Relaxed point defects in LaYO3 (Pnma)

Each is one defect in a periodic cell, named by the atoms that it adds and removes. Nearby atoms may have rearranged, and its site needn't be the most stable one. Unless it was free, the lattice is the bulk crystal's, which may come from another functional.

Y in place of one O atom (La16O47Y17, charge +5), relaxed in r2SCAN:
80
Lattice="0 0 11.769 -6.0892 -8.5261 5.8845 6.0892 -8.5261 5.8845" pbc="T T T"
Y -0.054 -4.264 2.997
O 0.479 -2.156 3.65
O 1.852 -4.889 4.08
O -1.351 -4.979 4.924
La 0.854 -6.404 5.538
La -0.148 -2.038 5.867
O 2.927 -6.394 6.547
Y -1.801 -6.404 6.645
O -4.87 -9.364 7.038
O 1.168 -9.07 6.969
O 1.154 -3.705 6.96
O 4.307 -9.098 7.61
O -2.235 -8.324 7.703
O -2.25 -4.487 7.71
O -0.128 -6.392 7.887
La 2.706 -10.46 8.636
Y -0.047 -12.692 8.81
La -3.313 -10.463 8.815
Y -6.063 -8.506 8.765
Y 0.026 -8.453 8.837
Y 0.019 -4.329 8.829
Y -0.039 -0.088 8.818
La 3.394 -6.391 8.922
O 0.32 -10.582 9.61
La -2.785 -6.389 9.561
O 0.331 -2.198 9.612
O 1.921 -4.786 9.841
O 1.919 -7.993 9.856
O 1.713 -13.472 10.141
O -4.31 -8.02 10.126
O -1.31 -13.41 10.465
O 4.9 -7.928 10.564
O -1.19 -7.921 10.678
O -1.192 -4.864 10.676
O 3.516 -10.536 10.861
O -2.697 -10.6 11.045
La 0.068 -14.909 11.518
Y 2.865 -12.374 11.586
Y -2.973 -12.707 11.715
Y 3.067 -8.508 11.757
La -0.32 -10.467 11.896
Y -3.057 -8.543 11.934
La 0.345 -6.389 11.891
La -0.322 -2.332 11.895
O -3.371 -6.39 12.497
O 2.801 -6.392 12.467
O 1.063 -8.818 12.847
O 1.046 -4 12.829
O 1.215 -11.959 12.93
O -4.853 -9.193 13.006
O -1.789 -12.236 13.494
O 4.271 -9.385 13.494
O -1.898 -9.151 13.702
O -1.905 -3.648 13.708
O -0.114 -14.923 13.863
O -0.451 -6.398 14.117
La -3.385 -10.863 14.508
Y 0.022 -12.811 14.659
La 2.757 -10.814 14.692
Y -0.06 -8.53 14.766
La -2.835 -6.384 14.843
La 3.405 -6.403 14.754
O 0.471 -10.638 15.429
O 1.858 -7.924 15.85
O 1.763 -13.314 16.024
O -4.37 -7.818 16.036
O -1.205 -13.417 16.441
O 4.789 -7.895 16.358
O -2.573 -10.786 16.726
O -1.338 -7.833 16.701
O 3.396 -10.714 16.918
La 0.22 -14.927 17.548
Y -3.228 -8.95 17.46
Y -3.022 -12.803 17.637
La -0.155 -10.721 17.649
Y 3.127 -8.61 17.604
Y 3.023 -12.763 17.816
O 1.235 -12.1 18.892
O -1.821 -11.906 19.366
O -0.363 -14.916 19.824

Y in place of one O atom (La16O47Y17, charge -1), loosely relaxed in r2SCAN:
80
Lattice="0 0 11.769 -6.0892 -8.5261 5.8845 6.0892 -8.5261 5.8845" pbc="T T T"
Y -0.027 -0.074 2.975
O 2.106 -4.568 3.834
O 0.355 -2.151 3.759
O -1.255 -4.834 4.796
La 0.845 -5.926 5.525
La -0.315 -2.206 6.012
Y -1.398 -6.52 6.549
O 3.127 -6.337 6.561
O -4.952 -9.16 7.039
O 1.29 -3.708 6.984
O 1.31 -9.346 7.177
O -1.762 -9.132 7.488
O 4.181 -8.952 7.742
O -1.942 -3.882 7.667
La -3.364 -10.751 8.694
La 2.682 -10.563 8.703
La -3.317 -6.243 8.836
Y -0.049 -4.432 8.798
Y -0.053 -8.486 8.852
O -1.045 -6.47 8.935
La 3.367 -6.483 8.875
O 0.33 -2.19 9.472
O 0.338 -10.691 9.607
O 1.888 -8.003 9.922
O 1.846 -4.955 9.903
O 1.788 -13.43 9.959
O -4.296 -7.943 10.034
O -1.176 -13.496 10.527
O 4.894 -7.921 10.645
O -2.638 -10.603 10.93
O -0.978 -4.496 10.931
O 3.408 -10.6 10.993
O -0.899 -8.303 10.996
La 0.245 -6.386 11.637
La 0.154 -15.05 11.653
Y -2.856 -12.679 11.694
Y 2.873 -12.62 11.661
Y 3.005 -4.298 11.701
La -0.354 -2.225 11.726
Y -3.01 -8.502 11.767
Y 3.038 -8.506 11.778
Y -3.026 -4.262 11.835
La -0.27 -10.475 11.884
O -3.366 -6.396 12.495
O 2.638 -6.394 12.52
O -4.863 -9.195 12.891
O 1.219 -3.609 12.918
O 1.242 -12.132 13.04
O 1.272 -9.123 13.053
O -1.768 -12.071 13.48
O 4.253 -9.242 13.504
O -1.907 -9.098 13.635
O -1.887 -3.579 13.63
O -0.367 -6.353 13.948
O -0.053 -14.896 14.028
La -3.429 -10.705 14.486
La 2.705 -10.683 14.62
Y 6.048 -8.577 14.645
Y -0.097 -12.676 14.749
Y -0.055 -4.23 14.657
Y -0.044 -8.473 14.79
La 3.386 -6.377 14.755
La -2.794 -6.441 14.867
O 0.351 -10.579 15.544
O -4.382 -7.942 15.846
O 1.866 -7.858 15.854
O 1.716 -13.205 15.983
O -1.268 -13.473 16.45
O -1.471 -7.849 16.391
O 4.863 -8.074 16.458
O -2.692 -10.769 16.75
O 3.35 -10.65 16.911
La 0.276 -14.897 17.528
Y -3.223 -8.774 17.516
Y 2.989 -8.542 17.661
La -0.288 -10.66 17.839
O 1.191 -12.243 18.809
O -1.816 -12.186 19.354
O -0.396 -14.96 19.769
Y 0.006 -12.788 20.585

Y in place of one O atom (La16O47Y17, charge -3, atomic moments summing to 1.3 μB), loosely relaxed in r2SCAN:
80
Lattice="0 0 11.769 -6.0892 -8.5261 5.8845 6.0892 -8.5261 5.8845" pbc="T T T"
O 0.331 -2.067 3.535
O 1.634 -4.732 4.254
O -1.424 -5.052 4.576
La 0.279 -6.455 5.737
La -0.459 -3.056 5.738
Y -3.071 -8.545 5.902
O -3.455 -6.444 6.71
O 2.688 -6.382 6.657
O -4.934 -9.166 6.913
O 1.168 -9.118 6.972
O 1.5 -3.595 7.332
O -1.786 -9.166 7.627
O 4.161 -8.998 7.724
O -1.977 -3.947 7.795
O -0.302 -6.41 8.067
Y -0.044 -12.729 8.826
La -3.373 -10.637 8.778
La 2.754 -10.531 8.826
Y 0.024 -8.53 8.783
La 3.362 -6.489 8.947
La -2.631 -6.273 8.898
Y 0.069 -4.259 8.859
O 0.344 -10.645 9.553
O 0.354 -2.162 9.662
O 1.978 -8.117 9.929
O 1.74 -13.451 9.977
O 1.81 -5.039 10.044
O 4.912 -7.792 10.428
O -1.298 -13.393 10.544
O -1.078 -7.864 10.575
O -1.138 -4.826 10.695
O -2.79 -10.543 11.031
O 3.271 -10.768 11.069
Y -5.47 -9.252 11.387
La 0.266 -14.979 11.458
La 0.492 -6.451 11.66
Y 2.89 -12.886 11.776
Y -3.026 -12.771 11.806
Y -2.828 -8.283 11.825
La -0.338 -2.148 11.834
La -0.273 -10.546 11.886
Y 3.346 -8.611 11.857
O 2.879 -6.381 12.47
O -3.365 -6.26 12.574
O 1.211 -8.972 12.81
O 1.139 -3.787 12.825
O 1.22 -12.061 12.922
O -4.369 -8.974 13.327
O -1.673 -12.044 13.422
O -1.618 -9.138 13.47
O -1.904 -3.535 13.577
O -0.36 -14.841 13.787
O -0.323 -6.402 13.882
O 3.767 -8.697 14.094
Y 0.029 -16.891 14.49
La -3.241 -10.592 14.539
Y 0.026 -12.797 14.629
La 2.764 -10.731 14.604
Y 5.998 -8.64 14.593
Y -0.067 -4.294 14.593
Y 0.09 -8.491 14.677
La 3.352 -6.426 14.786
La -2.808 -6.475 14.853
O 0.43 -10.626 15.452
O 1.925 -13.306 15.782
O -4.326 -7.886 15.954
O 1.732 -7.746 15.991
O -1.241 -13.266 16.388
O -1.249 -8.008 16.435
O 4.918 -8.032 16.582
O -2.682 -10.647 16.91
O 3.379 -10.635 16.88
Y -3.058 -12.745 17.615
Y 3.031 -8.504 17.637
La 0.215 -14.666 17.695
Y 3.056 -12.752 17.667
La -0.329 -10.632 17.694
O 1.081 -12.269 18.699
O -1.884 -12.211 19.43
O -0.365 -14.909 20.019

Y in place of one O atom (La16O47Y17, charge +2, atomic moments summing to 0.9 μB), loosely relaxed in r2SCAN:
80
Lattice="0 0 11.769 -6.0892 -8.5261 5.8845 6.0892 -8.5261 5.8845" pbc="T T T"
Y -0.104 -4.3 2.991
Y 0.013 -0.041 2.953
O 0.345 -2.188 3.769
O 1.982 -4.594 3.989
O -1.274 -5.146 4.855
La 0.928 -5.921 5.807
La -0.298 -2.039 6.02
Y -1.614 -7.01 6.297
O 3.048 -6.319 6.658
O 1.19 -9.055 7.037
O 1.304 -3.7 7.016
O -4.982 -9.47 7.135
O -1.875 -9.002 7.418
O -1.773 -3.579 7.624
O 4.208 -9.034 7.705
O -0.384 -6.339 8.007
La 2.681 -10.505 8.742
Y 0.004 -12.727 8.8
La -3.388 -10.748 8.79
Y -0.015 -8.491 8.846
Y 0.024 -4.225 8.848
La 3.419 -6.494 8.955
La -2.804 -6.314 9.22
O 0.286 -10.6 9.58
O 0.481 -2.114 9.704
O 1.914 -8.105 9.896
O 1.827 -13.328 9.982
O -4.254 -7.934 10.008
O 1.803 -5.016 9.957
O -1.15 -13.371 10.561
O -1.239 -7.769 10.574
O 4.959 -8.053 10.694
O -1.236 -4.728 10.654
O -2.606 -10.569 10.974
O 3.43 -10.631 10.979
La 0.19 -14.897 11.659
Y -2.814 -12.641 11.724
Y 2.994 -12.628 11.733
Y 3.024 -4.356 11.725
Y -3.015 -8.493 11.784
Y 3.037 -8.516 11.797
La 0.267 -6.273 11.761
La -0.216 -10.558 11.933
La -0.458 -2.34 11.903
O -3.435 -6.362 12.509
O 2.688 -6.44 12.532
O 1.01 -3.967 12.823
O 1.257 -12.136 12.985
O -4.813 -9.141 12.999
O 1.251 -9.106 13.024
O -1.693 -12.081 13.498
O -1.739 -9.16 13.459
O 4.258 -9.157 13.553
O -1.911 -3.621 13.633
O -0.256 -14.937 13.984
O -0.472 -6.386 13.981
La -3.272 -10.68 14.461
La 2.74 -10.675 14.602
Y 0.008 -12.786 14.745
Y 6.04 -8.553 14.742
Y -0.009 -8.453 14.774
La -2.889 -6.412 14.827
La 3.408 -6.316 14.773
O 0.395 -10.607 15.521
O 1.808 -13.333 15.934
O -4.463 -7.802 15.97
O 1.762 -7.647 15.978
O -1.63 -8.189 16.289
O -1.26 -13.533 16.439
O 4.795 -7.851 16.427
O -2.656 -10.887 16.743
O 3.359 -10.629 16.902
Y -3.516 -9.058 17.436
La 0.261 -14.96 17.566
Y 3.046 -8.517 17.633
Y 2.939 -12.737 17.749
La -0.33 -10.575 17.739
O 1.13 -12.095 18.788
O -1.933 -12.229 19.454
O -0.344 -14.909 19.819

Y in place of one O atom (La16O47Y17, charge +4, atomic moments summing to 0.5 μB), relaxed in r2SCAN:
80
Lattice="0 0 11.769 -6.0892 -8.5261 5.8845 6.0892 -8.5261 5.8845" pbc="T T T"
Y -0.049 -4.271 3
O 0.462 -2.161 3.683
O 1.856 -4.898 4.099
O -1.336 -4.977 4.902
La 0.874 -6.406 5.596
La -0.202 -2.103 5.9
Y -1.771 -6.4 6.594
O 2.933 -6.395 6.562
O 1.197 -9.047 6.973
O 1.187 -3.724 6.968
O -4.886 -9.353 7.053
O 4.306 -9.147 7.62
O -2.081 -8.483 7.672
O -2.092 -4.315 7.685
O -0.143 -6.391 7.969
La 2.696 -10.493 8.654
Y -0.051 -12.704 8.799
La -3.3 -10.452 8.805
Y -6.079 -8.515 8.78
Y 0.019 -8.46 8.837
Y 0.011 -4.317 8.829
Y -0.042 -0.079 8.806
La 3.383 -6.391 8.93
La -2.773 -6.387 9.454
O 0.307 -10.592 9.601
O 0.319 -2.187 9.607
O 1.933 -8.01 9.869
O 1.935 -4.768 9.856
O 1.725 -13.427 10.043
O -4.277 -8.005 10.069
O -1.271 -13.417 10.492
O 4.907 -7.952 10.593
O -1.205 -7.916 10.676
O -1.205 -4.869 10.676
O 3.467 -10.572 10.896
O -2.681 -10.598 11.035
La 0.145 -14.912 11.557
Y 2.832 -12.44 11.612
Y -2.947 -12.702 11.719
Y 3.06 -8.514 11.766
La -0.324 -10.462 11.892
Y -3.072 -8.535 11.912
La 0.33 -6.389 11.876
La -0.325 -2.336 11.893
O -3.406 -6.39 12.498
O 2.786 -6.393 12.479
O 1.058 -8.825 12.849
O 1.041 -3.994 12.831
O 1.196 -11.972 12.944
O -4.884 -9.207 12.964
O -1.792 -12.191 13.506
O 4.245 -9.357 13.513
O -1.899 -9.135 13.683
O -1.908 -3.669 13.693
O -0.257 -14.924 13.903
O -0.443 -6.399 14.096
La -3.394 -10.83 14.528
Y 0.004 -12.803 14.675
La 2.769 -10.827 14.679
Y -0.056 -8.524 14.769
La -2.836 -6.383 14.828
La 3.408 -6.404 14.77
O 0.453 -10.635 15.462
O -4.361 -7.863 15.932
O 1.862 -7.917 15.868
O 1.794 -13.329 15.969
O 4.826 -7.891 16.383
O -1.2 -13.398 16.468
O -1.326 -7.828 16.676
O -2.617 -10.747 16.764
O 3.412 -10.718 16.908
La 0.221 -14.929 17.544
Y -3.26 -8.881 17.484
Y -3.029 -12.797 17.647
Y 3.154 -8.616 17.608
La -0.206 -10.657 17.684
Y 3.009 -12.771 17.794
O 1.207 -12.087 18.852
O -1.843 -11.933 19.385
O -0.384 -14.916 19.8

Y in place of one O atom (La16O47Y17, charge -2, atomic moments summing to 0.8 μB), loosely relaxed in r2SCAN:
80
Lattice="0 0 11.769 -6.0892 -8.5261 5.8845 6.0892 -8.5261 5.8845" pbc="T T T"
O 0.308 -2.094 3.518
O 1.631 -4.733 4.244
O -1.412 -5.025 4.587
La 0.284 -6.468 5.734
La -0.434 -3.053 5.762
Y -3.074 -8.531 5.898
O 2.681 -6.377 6.649
O -3.457 -6.426 6.71
O -4.932 -9.166 6.93
O 1.138 -9.103 6.951
O 1.494 -3.601 7.335
O -1.853 -9.101 7.689
O 4.119 -9.002 7.731
O -1.956 -3.92 7.803
O -0.299 -6.401 8.061
Y -0.057 -0.088 8.71
Y -0.052 -12.727 8.814
La -3.386 -10.64 8.752
La 2.746 -10.556 8.841
Y 0.023 -8.525 8.782
La 3.345 -6.473 8.935
La -2.618 -6.272 8.888
Y 0.072 -4.271 8.87
O 0.341 -10.639 9.548
O 0.343 -2.157 9.631
O 1.988 -8.107 9.936
O 1.741 -13.41 9.989
O 1.821 -5.026 10.045
O 4.963 -7.786 10.431
O -1.297 -13.385 10.537
O -1.082 -7.858 10.572
O -1.134 -4.827 10.703
O -2.837 -10.512 11.022
O 3.281 -10.753 11.079
Y -5.384 -9.275 11.351
La 0.254 -14.958 11.473
La 0.505 -6.464 11.654
Y 2.898 -12.865 11.793
Y -3.032 -12.761 11.793
La -0.327 -2.16 11.797
La -0.247 -10.56 11.89
Y 3.375 -8.606 11.851
Y -2.785 -8.289 11.879
O 2.87 -6.391 12.476
O -3.385 -6.28 12.57
O 1.227 -8.984 12.814
O 1.137 -3.785 12.819
O 1.221 -12.067 12.933
O -4.345 -9.019 13.349
O -1.674 -12.067 13.417
O -1.595 -9.194 13.476
O -1.928 -3.572 13.591
O -0.378 -14.852 13.79
O -0.358 -6.412 13.866
O 3.81 -8.737 14.069
Y -0.037 -16.927 14.462
Y 0.026 -12.805 14.638
La 2.757 -10.721 14.62
La -3.224 -10.619 14.55
Y -0.068 -4.302 14.583
Y 0.088 -8.49 14.676
La 3.359 -6.442 14.788
La -2.823 -6.426 14.867
O 0.43 -10.633 15.459
O 1.921 -13.339 15.789
O -4.34 -7.849 15.962
O 1.742 -7.764 15.975
O -1.235 -13.242 16.401
O -1.266 -7.985 16.422
O 4.918 -8.014 16.579
O -2.691 -10.64 16.927
O 3.385 -10.641 16.894
Y -3.046 -12.755 17.628
Y 3.024 -8.508 17.633
La 0.221 -14.66 17.672
Y 3.056 -12.76 17.664
La -0.33 -10.646 17.685
O 1.071 -12.282 18.685
O -1.894 -12.193 19.442
O -0.367 -14.898 19.982

Y in place of one O atom (La16O47Y17, charge -4, atomic moments summing to 0.7 μB), loosely relaxed in r2SCAN:
80
Lattice="0 0 11.769 -6.0892 -8.5261 5.8845 6.0892 -8.5261 5.8845" pbc="T T T"
O 0.287 -2.047 3.49
O 1.656 -4.67 4.234
O -1.421 -5.09 4.532
La 0.265 -6.461 5.742
La -0.459 -3.092 5.732
Y -3.065 -8.556 5.918
O 2.677 -6.37 6.643
O -3.431 -6.458 6.709
O -4.932 -9.167 6.908
O 1.168 -9.117 6.975
O 1.532 -3.57 7.352
O -1.778 -9.219 7.628
O 4.148 -8.987 7.707
O -1.984 -3.973 7.81
O -0.297 -6.419 8.075
Y -0.034 -12.724 8.837
La -3.406 -10.677 8.813
La 2.769 -10.511 8.841
Y 0.014 -8.539 8.787
Y 0.075 -4.243 8.844
La 3.351 -6.495 8.942
La -2.618 -6.243 8.903
O 0.375 -10.643 9.565
O 0.367 -2.163 9.67
O 1.959 -8.11 9.928
O 1.76 -13.467 9.96
O 1.803 -5.042 10.051
O 4.868 -7.79 10.362
O -1.271 -13.381 10.578
O -1.088 -7.836 10.566
O -1.143 -4.809 10.69
O -2.649 -10.566 11.009
O 3.27 -10.765 11.081
La 0.287 -14.984 11.438
Y -5.53 -9.205 11.421
La 0.486 -6.438 11.651
Y 2.919 -12.899 11.762
Y -3.014 -12.758 11.819
Y -2.836 -8.311 11.792
La -0.352 -2.14 11.83
La -0.252 -10.561 11.894
Y 3.375 -8.596 11.885
O 2.877 -6.377 12.475
O -3.365 -6.272 12.538
O 1.218 -8.984 12.823
O 1.122 -3.797 12.809
O 1.232 -12.086 12.924
O -4.379 -8.971 13.308
O -1.669 -12.023 13.444
O -1.63 -9.1 13.476
O -1.917 -3.531 13.567
O -0.363 -14.832 13.767
O -0.316 -6.403 13.872
O 3.722 -8.686 14.157
Y 0.024 -16.883 14.481
Y 0.02 -12.806 14.632
La 2.76 -10.751 14.589
La -3.246 -10.565 14.552
Y 5.963 -8.639 14.572
Y -0.087 -4.29 14.589
Y 0.101 -8.489 14.675
La -2.806 -6.506 14.824
La 3.358 -6.399 14.79
O 0.428 -10.622 15.452
O 1.941 -13.275 15.757
O -4.298 -7.913 15.945
O 1.714 -7.703 15.998
O -1.244 -13.273 16.396
O -1.244 -8.035 16.442
O 4.928 -8.045 16.608
O -2.674 -10.657 16.916
O 3.365 -10.631 16.875
Y -3.063 -12.746 17.618
Y 3.023 -8.498 17.621
La 0.194 -14.693 17.718
Y 3.036 -12.748 17.665
La -0.328 -10.635 17.697
O 1.076 -12.26 18.713
O -1.903 -12.252 19.457
O -0.36 -14.904 20.093
